Relaxed structures: I4/mcm CoSn2(110) on P42/mnm MgSb2O6(101)

4 cells of CoSn2(110) on 2 of MgSb2O6(101), with [1-13] along [010]; the film is strained by +2.4% and −2.3% in the plane and +0.3% along its normal. The learned potential PET-MAD placed the film on the substrate, for up to three pairs of terminations. DFT then relaxed up to 6 Å on each side of the interface, with the rest of the substrate held and the rest of the film rigid, and the same atoms of each slab alone.

The strained slab of I4/mcm CoSn2(110) alone (24 Co and 48 Sn atoms), relaxed in r2SCAN+rVV10:
72
Lattice="9.3006 0 0 0 10.3565 0 0 0 25.6" pbc="T T F"
Sn 8.557 1.335 6.854
Sn 5.495 1.37 6.854
Sn 3.907 3.924 6.854
Sn 0.844 3.959 6.854
Sn 5.495 6.548 6.854
Sn 8.558 6.513 6.854
Sn 0.845 9.137 6.855
Sn 3.907 9.102 6.854
Sn 2.375 1.353 8.234
Sn 7.025 3.942 8.234
Sn 2.375 6.531 8.234
Sn 7.026 9.12 8.234
Co 0.051 0.058 9.156
Co 7.026 1.353 9.153
Co 4.701 2.648 9.156
Co 2.376 3.942 9.153
Co 0.051 5.237 9.156
Co 7.026 6.531 9.153
Co 4.701 7.826 9.156
Co 2.376 9.12 9.153
Sn 4.701 0.058 9.756
Sn 0.05 2.647 9.756
Sn 4.701 5.237 9.757
Sn 0.05 7.826 9.757
Sn 7.8 0.037 11.315
Sn 1.602 0.08 11.315
Sn 3.149 2.626 11.315
Sn 6.252 2.669 11.315
Sn 7.8 5.216 11.315
Sn 1.602 5.258 11.315
Sn 3.149 7.805 11.315
Sn 6.252 7.847 11.315
Sn 4.7 0.059 12.781
Sn 0.05 2.648 12.781
Sn 4.7 5.237 12.781
Sn 0.05 7.826 12.781
Co 0.051 0.058 13.518
Co 7.026 1.354 13.54
Co 4.701 2.647 13.518
Co 2.376 3.943 13.54
Co 0.051 5.236 13.518
Co 7.026 6.532 13.54
Co 4.701 7.825 13.518
Co 2.376 9.122 13.54
Sn 2.374 1.353 14.342
Sn 7.024 3.942 14.342
Sn 2.374 6.532 14.342
Sn 7.024 9.121 14.342
Sn 5.472 1.334 15.71
Sn 8.574 1.371 15.707
Sn 0.822 3.923 15.71
Sn 3.924 3.96 15.707
Sn 5.472 6.512 15.71
Sn 8.574 6.549 15.707
Sn 0.822 9.101 15.71
Sn 3.924 9.138 15.707
Sn 2.371 1.349 17.431
Sn 7.022 3.938 17.431
Sn 2.371 6.528 17.431
Sn 7.022 9.117 17.431
Co 0.045 0.063 17.78
Co 7.026 1.35 17.756
Co 4.696 2.652 17.78
Co 2.375 3.939 17.756
Co 0.045 5.241 17.78
Co 7.026 6.528 17.756
Co 4.696 7.83 17.78
Co 2.375 9.117 17.756
Sn 4.696 0.061 18.737
Sn 0.045 2.65 18.737
Sn 4.696 5.239 18.737
Sn 0.045 7.828 18.737
